Relaxed structures: Fm-3m Ar(110) on Pnma Ca3SiO(001)

3 cells of Ar(110) on 1 of Ca3SiO(001), with [1-1-2] along [100]; the film is strained by +4.6% and +4.6% in the plane and −2.7% along its normal. The learned potential PET-MAD placed the film on the substrate, for up to three pairs of terminations. DFT then relaxed up to 6 Å on each side of the interface, with the rest of the substrate held and the rest of the film rigid, and the same atoms of each slab alone.

The interface (Ar30Ca42O14Si14), relaxed in r2SCAN+rVV10:
100
Lattice="6.6321 0 0 0 9.3745 0 0 0 56" pbc="T T F"
Ca 1.152 0.004 7.518
Ca 1.152 4.689 7.516
Ca 3.467 7.03 8.586
O 3.128 4.707 8.713
O 3.129 9.352 8.714
Ca 3.38 2.344 8.767
Si 0.096 2.345 8.887
Si 0.126 7.03 8.952
Ca 5.114 4.732 10.173
Ca 5.112 9.329 10.174
Ca 1.83 4.803 10.604
Ca 1.83 9.254 10.604
Ca 6.631 2.343 11.904
O 0.003 0.012 12.077
Si 3.334 2.347 12.057
O 0.004 4.675 12.077
Si 3.387 7.031 12.06
Ca 6.562 7.031 12.208
Ca 4.93 0.155 13.662
Ca 4.93 4.532 13.662
Ca 1.614 0.155 13.75
Ca 1.614 4.532 13.75
Ca 3.313 7.031 15.152
O 3.316 0 15.369
Si 6.616 2.344 15.366
O 3.316 4.687 15.369
Si 0.016 7.031 15.372
Ca 3.319 2.344 15.587
Ca 5.019 4.842 16.988
Ca 5.019 9.219 16.988
Ca 1.702 4.842 17.076
Ca 1.702 9.219 17.076
Ca 0.003 2.344 18.478
O 0 0 18.695
Si 3.3 2.344 18.698
O 0 4.687 18.695
Si 3.333 7.031 18.692
Ca 6.629 7.031 18.913
Ca 4.93 0.155 20.314
Ca 4.93 4.532 20.314
Ca 1.614 0.155 20.402
Ca 1.614 4.532 20.402
Ca 3.313 7.031 21.804
O 3.316 0 22.021
Si 6.616 2.344 22.018
O 3.316 4.687 22.021
Si 0.016 7.031 22.024
Ca 3.319 2.344 22.239
Ca 5.019 4.842 23.64
Ca 5.019 9.219 23.64
Ca 1.702 4.842 23.728
Ca 1.702 9.219 23.728
Ca 0.055 2.345 25.188
O 0 4.701 25.325
O -0.001 9.362 25.325
Si 3.239 2.345 25.351
Si 3.295 7.032 25.353
Ca 0.015 7.031 25.485
Ca 4.805 0.092 26.795
Ca 4.806 4.598 26.797
Ca 1.53 0.05 27.214
Ca 1.529 4.641 27.215
Si 6.517 2.345 28.479
Si 6.551 7.032 28.515
Ca 3.244 7.032 28.608
O 3.514 0.013 28.679
Ca 3.21 2.346 28.735
O 3.519 4.679 28.681
Ca 5.499 4.697 29.86
Ca 5.493 9.373 29.858
Ar 2.455 3.105 32.188
Ar 0.701 9.353 32.423
Ar 4.207 6.117 32.512
Ar 3.896 0.068 33.872
Ar 5.804 3.121 33.952
Ar 1.073 6.178 34.016
Ar 2.505 3.138 35.762
Ar 0.349 0.039 35.882
Ar 4.627 6.308 35.915
Ar 3.609 0.052 37.634
Ar 5.82 3.176 37.634
Ar 1.399 6.301 37.634
Ar 0.293 0.052 39.415
Ar 2.504 3.176 39.415
Ar 4.715 6.301 39.415
Ar 3.609 0.052 41.196
Ar 5.82 3.176 41.196
Ar 1.399 6.301 41.196
Ar 0.293 0.052 42.977
Ar 2.504 3.176 42.977
Ar 4.715 6.301 42.977
Ar 3.606 0.057 44.849
Ar 5.816 3.182 44.849
Ar 1.395 6.307 44.849
Ar 0.284 0.044 46.709
Ar 2.495 3.169 46.709
Ar 4.706 6.294 46.709
Ar 3.589 0.063 48.546
Ar 5.799 3.188 48.546
Ar 1.378 6.312 48.546

The strained slab of Fm-3m Ar(110) alone (Ar30), relaxed in r2SCAN+rVV10:
30
Lattice="6.6321 0 0 0 9.3745 0 0 0 30.24" pbc="T T F"
Ar 0.255 0.019 6.901
Ar 2.463 3.152 6.901
Ar 4.675 6.269 6.903
Ar 3.558 0.005 8.678
Ar 5.775 3.136 8.684
Ar 1.356 6.252 8.691
Ar 0.272 0.019 10.572
Ar 2.469 3.147 10.579
Ar 4.694 6.275 10.579
Ar 3.645 0.085 12.428
Ar 5.856 3.21 12.428
Ar 1.435 6.334 12.428
Ar 0.329 0.085 14.209
Ar 2.54 3.21 14.209
Ar 4.75 6.334 14.209
Ar 3.645 0.085 15.99
Ar 5.856 3.21 15.99
Ar 1.435 6.334 15.99
Ar 0.329 0.085 17.771
Ar 2.54 3.21 17.771
Ar 4.75 6.334 17.771
Ar 3.642 0.09 19.643
Ar 5.852 3.215 19.643
Ar 1.431 6.34 19.643
Ar 0.32 0.077 21.503
Ar 2.531 3.202 21.503
Ar 4.742 6.327 21.503
Ar 3.625 0.096 23.34
Ar 5.835 3.221 23.34
Ar 1.414 6.346 23.34

The interface (Ar30Ca42O14Si14), relaxed in r2SCAN+rVV10:
100
Lattice="6.6321 0 0 0 9.3745 0 0 0 56" pbc="T T F"
Ca 5.509 0.002 7.566
Ca 5.507 4.69 7.565
Ca 3.151 7.032 8.613
Ca 3.257 2.344 8.805
O 3.513 4.712 8.756
O 3.512 9.352 8.758
Si 6.549 2.344 8.949
Si 6.537 7.031 9.007
Ca 1.56 4.731 10.279
Ca 1.562 9.33 10.281
Ca 4.836 4.816 10.621
Ca 4.836 9.242 10.621
Ca 0.013 2.344 11.963
O 6.618 0.011 12.143
Si 3.271 2.345 12.116
O 6.618 4.675 12.143
Si 3.259 7.034 12.126
Ca 0.081 7.031 12.274
Ca 4.93 0.155 13.727
Ca 4.93 4.532 13.727
Ca 1.614 0.155 13.815
Ca 1.614 4.532 13.815
Ca 3.313 7.031 15.216
O 3.316 0 15.434
Si 6.616 2.344 15.431
O 3.316 4.687 15.434
Si 0.016 7.031 15.437
Ca 3.319 2.344 15.652
Ca 1.702 4.842 17.141
Ca 5.019 4.842 17.053
Ca 1.702 9.219 17.141
Ca 5.019 9.219 17.053
Ca 0.003 2.344 18.542
O 0 0 18.76
Si 3.3 2.344 18.763
O 0 4.687 18.76
Si 3.333 7.031 18.757
Ca 6.629 7.031 18.977
Ca 4.93 0.155 20.379
Ca 4.93 4.532 20.379
Ca 1.614 0.155 20.467
Ca 1.614 4.532 20.467
Ca 3.313 7.031 21.868
O 3.316 0 22.086
Si 6.616 2.344 22.083
O 3.316 4.687 22.086
Si 0.016 7.031 22.089
Ca 3.319 2.344 22.303
Ca 5.019 4.842 23.705
Ca 5.019 9.219 23.705
Ca 1.702 4.842 23.793
Ca 1.702 9.219 23.793
Ca 6.567 2.345 25.252
Si 3.378 2.344 25.42
O 0.011 4.7 25.386
Si 3.367 7.032 25.429
O 0.011 9.363 25.386
Ca 6.615 7.031 25.544
Ca 1.798 0.102 26.899
Ca 1.798 4.586 26.901
Ca 5.071 0.043 27.237
Ca 5.072 4.646 27.239
Si 0.085 2.346 28.55
Si 0.075 7.035 28.56
Ca 3.372 7.031 28.687
O 3.101 0.015 28.765
Ca 3.443 2.346 28.819
O 3.096 4.675 28.767
Ca 1.101 4.699 29.932
Ca 1.111 9.365 29.93
Ar 4.074 6.315 32.145
Ar 5.741 0.062 32.405
Ar 2.556 3.228 32.48
Ar 2.57 9.337 33.796
Ar 0.801 6.289 33.896
Ar 5.642 3.283 33.987
Ar 4.206 6.527 35.71
Ar 6.323 0.214 35.851
Ar 2.125 3.413 35.871
Ar 3.133 0.295 37.588
Ar 5.343 3.42 37.588
Ar 0.922 6.544 37.588
Ar 6.449 0.295 39.369
Ar 2.027 3.42 39.369
Ar 4.238 6.544 39.369
Ar 3.133 0.295 41.15
Ar 5.343 3.42 41.15
Ar 0.922 6.544 41.15
Ar 6.449 0.295 42.931
Ar 2.027 3.42 42.931
Ar 4.238 6.544 42.931
Ar 3.129 0.3 44.803
Ar 5.34 3.425 44.803
Ar 0.918 6.55 44.803
Ar 6.44 0.287 46.664
Ar 2.018 3.412 46.664
Ar 4.229 6.537 46.664
Ar 3.112 0.306 48.5
Ar 5.323 3.431 48.5
Ar 0.901 6.556 48.5

The interface (Ar30Ca42O14Si14), relaxed in r2SCAN+rVV10:
100
Lattice="6.6321 0 0 0 9.3745 0 0 0 53.76" pbc="T T F"
Ca 5.651 0.018 6.502
Ca 1.009 4.676 6.515
Ca 3.315 7.035 7.579
Ca 3.313 2.338 7.737
O 3.01 4.701 7.68
O 3.633 9.357 7.67
Si 0.01 2.345 7.901
Si 0.014 7.04 7.941
Ca 5.03 4.746 9.198
Ca 1.641 9.314 9.252
Ca 4.912 9.264 9.542
Ca 1.762 4.786 9.583
Ca 0.006 2.345 10.907
Si 3.304 2.343 11.048
O 0.01 0.011 11.087
O 6.614 4.675 11.083
Si 3.326 7.037 11.053
Ca 0.006 7.029 11.221
Ca 4.93 0.155 12.665
Ca 4.93 4.532 12.665
Ca 1.614 0.155 12.753
Ca 1.614 4.532 12.753
Ca 3.313 7.031 14.154
O 3.316 0 14.372
Si 6.616 2.344 14.369
O 3.316 4.687 14.372
Si 0.016 7.031 14.375
Ca 3.319 2.344 14.59
Ca 5.019 4.842 15.991
Ca 5.019 9.219 15.991
Ca 1.702 4.842 16.079
Ca 1.702 9.219 16.079
Ca 0.003 2.344 17.48
O 0 0 17.698
Si 3.3 2.344 17.701
O 0 4.687 17.698
Si 3.333 7.031 17.695
Ca 6.629 7.031 17.916
Ca 4.93 0.155 19.317
Ca 4.93 4.532 19.317
Ca 1.614 0.155 19.405
Ca 1.614 4.532 19.405
Ca 3.313 7.031 20.806
O 3.316 0 21.024
Si 6.616 2.344 21.021
O 3.316 4.687 21.024
Si 0.016 7.031 21.027
Ca 3.319 2.344 21.242
Ca 5.019 4.842 22.643
Ca 5.019 9.219 22.643
Ca 1.702 4.842 22.731
Ca 1.702 9.219 22.731
Ca 6.627 2.345 24.192
O 0.019 4.7 24.322
O 6.624 9.36 24.321
Si 3.31 2.339 24.364
Si 3.331 7.036 24.37
Ca 0.003 7.028 24.487
Ca 4.863 4.611 25.816
Ca 1.739 0.09 25.854
Ca 5.009 0.044 26.149
Ca 1.6 4.627 26.2
Si 6.613 2.339 27.482
Si 0.002 7.033 27.51
Ca 3.304 7.034 27.628
O 3.01 0.009 27.727
Ca 3.334 2.337 27.745
O 3.606 4.679 27.709
Ca 5.604 4.704 28.863
Ca 1.004 9.367 28.876
Ar 3.602 6.498 31.059
Ar 5.443 0.13 31.246
Ar 2.197 3.365 31.196
Ar 0.381 6.455 32.641
Ar 2.28 0.14 32.686
Ar 5.298 3.382 32.791
Ar 1.798 3.487 34.642
Ar 3.858 6.599 34.553
Ar 5.993 0.305 34.676
Ar 2.8 0.367 36.391
Ar 5.01 3.492 36.391
Ar 0.589 6.616 36.391
Ar 6.116 0.367 38.172
Ar 1.694 3.492 38.172
Ar 3.905 6.616 38.172
Ar 2.8 0.367 39.953
Ar 5.01 3.492 39.953
Ar 0.589 6.616 39.953
Ar 6.116 0.367 41.734
Ar 1.694 3.492 41.734
Ar 3.905 6.616 41.734
Ar 2.796 0.372 43.606
Ar 5.007 3.497 43.606
Ar 0.585 6.622 43.606
Ar 6.107 0.359 45.466
Ar 1.685 3.484 45.466
Ar 3.896 6.609 45.466
Ar 2.779 0.378 47.302
Ar 4.99 3.503 47.302
Ar 0.568 6.628 47.302
